Relaxed surfaces of Sc2SiSb (Cmcm)

Miller indices refer to the conventional cell with roughly a = 4.1 Å, b = 21.6 Å, c = 3.9 Å. A slab's termination, or an adsorbate's site, needn't be the most stable one. Unless it was free, the lattice is the bulk crystal's, which may come from another functional.

A (010) slab (2 Sb, 4 Sc and 2 Si atoms), relaxed in r2SCAN:
8
Lattice="3.8539 0 0 0 4.1643 0 0 0 23.0924" pbc="T T F"
Sb 0.963 0 7.334
Sc 2.89 2.082 7.924
Sc 0.963 0 10.25
Si 2.89 2.082 10.741
Si 0.963 2.082 12.351
Sc 2.89 0 12.842
Sc 0.963 2.082 15.168
Sb 2.89 0 15.758

A (010) slab with O added as an adsorbate (1 O, 4 Sb, 8 Sc and 4 Si atoms), relaxed in r2SCAN with the first 8 atoms held:
17
Lattice="3.8539 4.1643 0 -3.8539 4.1643 0 0 0 23.0924" pbc="T T F"
Sb -2.89 4.164 6.084
Sb 0.963 4.164 6.084
Sc -0.963 2.082 6.674
Sc -0.963 6.246 6.674
Sc -2.89 4.164 9
Sc 0.963 4.164 9
Si -0.963 2.082 9.491
Si -0.963 6.246 9.491
Si 0.912 2.091 11.104
Si 1.015 6.255 11.104
Sc 2.89 4.125 11.571
Sc -0.963 4.219 11.606
Sc 0.591 2.031 13.959
Sc 1.336 6.196 13.959
Sb 2.89 3.73 14.417
Sb -0.963 4.714 14.659
O -0.963 2.611 15.024

A (010) slab with O added as an adsorbate (1 O, 4 Sb, 8 Sc and 4 Si atoms), relaxed in r2SCAN with the first 8 atoms held:
17
Lattice="3.8539 4.1643 0 -3.8539 4.1643 0 0 0 23.0924" pbc="T T F"
Sb -2.89 4.164 6.084
Sb 0.963 4.164 6.084
Sc -0.963 2.082 6.674
Sc -0.963 6.246 6.674
Sc -2.89 4.164 9
Sc 0.963 4.164 9
Si -0.963 2.082 9.491
Si -0.963 6.246 9.491
Si 0.963 2.038 11.103
Si 0.963 6.291 11.103
Sc -0.901 4.164 11.588
Sc 2.828 4.164 11.588
Sc 0.963 1.657 13.947
Sc 0.963 6.676 13.946
Sb -0.477 4.167 14.524
Sb 2.404 4.167 14.524
O -2.89 4.166 15.024

A (010) slab (4 Sb, 8 Sc and 4 Si atoms), relaxed in r2SCAN with the first 8 atoms held:
16
Lattice="3.8539 4.1643 0 -3.8539 4.1643 0 0 0 23.0924" pbc="T T F"
Sb -2.89 4.164 6.084
Sb 0.963 4.164 6.084
Sc -0.963 2.082 6.674
Sc -0.963 6.246 6.674
Sc -2.89 4.164 9
Sc 0.963 4.164 9
Si -0.963 2.082 9.491
Si -0.963 6.246 9.491
Si 0.963 2.082 11.103
Si 0.964 6.247 11.103
Sc -0.963 4.164 11.593
Sc 2.89 4.164 11.593
Sc 0.963 2.079 13.925
Sc 0.964 6.244 13.925
Sb -0.963 4.161 14.505
Sb 2.89 4.161 14.502
